Relaxed structures from a DFT study of the reaction C5H9O2* + H* → tBuCOOH at a full inhibitor layer of pivalic acid (bound by tBuCOOH + OH* → C5H9O2* + H2O; 3.3 per nm²) on amorphous HfO2 with 6.7 OH per nm²

They can include metastable forms and reference structures, such as a clean host or a free molecule. Learned potentials proposed many of the starting structures, and made any amorphous part.

A slab (C15H36Hf28O65), relaxed in r2SCAN+rVV10 with the first 49 atoms held:
144
Lattice="11.0452 0 0 -0.3012 10.8186 0 0 0 32.5" pbc="T T F"
H 3.936 6.808 6
O 4.147 7.473 6.655
H 0.503 1.544 7.021
H 2.618 3.776 7.005
O 1.034 0.885 7.479
O 1.971 3.436 7.627
H 6.892 8.544 7.691
O 1.544 9.102 7.869
O 9.528 8.735 8.066
Hf 3.057 7.979 8.209
H 4.377 10.627 8.22
O 2.018 6.307 8.3
O 4.565 9.685 8.312
O 6.901 8.257 8.61
Hf -0.088 9.996 8.559
O 10.165 4.413 8.75
Hf 2.333 1.742 8.914
O 4.261 1.958 8.916
Hf 1.026 4.792 8.981
H 6.879 6.044 8.958
O 9.872 0.572 9.287
O 6.962 5.309 9.578
O 7.571 2.533 9.751
Hf 8.725 8.243 9.782
O 1.72 0.124 9.932
Hf 5.617 9.168 10.042
O 1.548 3.061 10.13
Hf 8.717 4.309 10.109
O 3.958 7.954 10.117
Hf 5.618 2.347 10.356
O 9.403 6.454 10.389
O 10.53 9.066 10.431
O 5.564 0.263 10.567
Hf 8.797 1.012 10.78
O 7.66 9.826 10.836
O 0.983 5.385 10.872
O 5.046 4.194 10.951
O 6.887 7.56 10.973
O 9.74 2.813 11.216
Hf 6.206 5.764 11.69
O 1.466 8.172 11.661
Hf 0.733 10.249 11.7
Hf -0.152 6.857 11.828
Hf 0.517 3.438 11.92
O 7.726 4.499 11.956
O 4.279 2.079 12.061
O 6.846 1.814 12.203
Hf 3.387 7.977 12.179
O 5.192 9.052 12.168
O 9.994 0.2 12.249
O 4.182 6.159 12.346
O 1.036 1.497 12.38
O 10.29 5.04 12.598
O 2.812 10.212 12.618
Hf 5.14 0.332 12.7
Hf 4.003 3.99 12.759
O 9.394 8.114 12.802
Hf 7.352 8.672 12.78
O 2.018 4.147 13.149
O 6.782 6.86 13.481
Hf 7.404 3.2 13.59
O 5.769 4.347 13.578
O 6.634 10.437 13.565
O 0.418 9.893 13.692
O 0.406 6.871 13.909
Hf 10.79 1.075 14.001
O -0.032 3.131 14.238
O 3.021 8.093 14.237
O 8.839 1.754 14.269
O 3.787 2.779 14.414
Hf 10.277 5.126 14.581
O 8.295 4.74 14.736
Hf 10.121 8.596 14.741
Hf 2.212 10.077 14.661
O 4.346 0.172 14.826
O 7.911 8.709 14.906
O 1.597 1.154 15.137
O 6.5 1.893 15.078
Hf 1.945 3.346 15.103
Hf 7.91 0.203 15.161
O 3.252 5.272 15.249
H 5.02 6.292 15.178
O 9.603 10.525 15.346
Hf 7.499 6.607 15.422
Hf 1.89 6.834 15.382
O 9.564 6.823 15.591
O 0.814 5.01 15.834
O 1.016 8.686 15.838
Hf 4.702 1.931 15.936
O 5.517 6.259 16.014
O 3.143 3.128 16.814
O 5.606 3.586 17.016
H 6.52 3.912 16.998
O 7.273 0.059 17.14
Hf 4.063 4.98 17.09
O 7.791 5.307 17.242
O 2.796 6.76 17.273
O 7.69 7.463 17.536
O 5.187 0.657 17.612
C 6.344 0.311 17.97
C 8.007 6.323 17.982
H 2.583 7.261 18.061
H 10.497 5.328 18.155
H 10.539 7.081 18.387
C 10.268 6.131 18.857
O 5.049 5.87 18.978
O 3.235 4.658 19.093
H 8.311 10.158 19.117
H 8.685 3.96 19.208
C 8.782 6.128 19.269
H 6.091 8.806 19.278
C 6.63 0.156 19.447
H 8.596 1.076 19.435
C 8.134 0.123 19.702
C 4.136 5.34 19.681
H -0.16 5.995 19.749
H 4.601 9.674 19.708
H 8.848 8.217 19.826
H 6.394 2.273 19.89
C 8.419 4.774 19.882
C 5.682 9.638 19.855
H 4.901 1.342 20.044
H 7.347 4.714 20.08
C 5.978 1.314 20.208
C 8.527 7.267 20.248
H 7.47 7.345 20.497
H 8.959 4.637 20.822
H 8.02 10.756 20.761
H 5.885 9.463 20.914
H 2.664 7.198 21.007
H 1.865 5.616 21.073
C 4.034 5.506 21.188
H 9.089 7.092 21.168
H 6.169 1.194 21.277
H 5.228 7.311 21.263
H 3.218 3.502 21.413
C 2.694 6.205 21.464
H 4.97 3.595 21.645
H 6.14 5.838 21.592
C 5.182 6.334 21.744
C 4.024 4.11 21.822
H 2.562 6.329 22.541
H 5.042 6.481 22.817
H 3.885 4.202 22.902
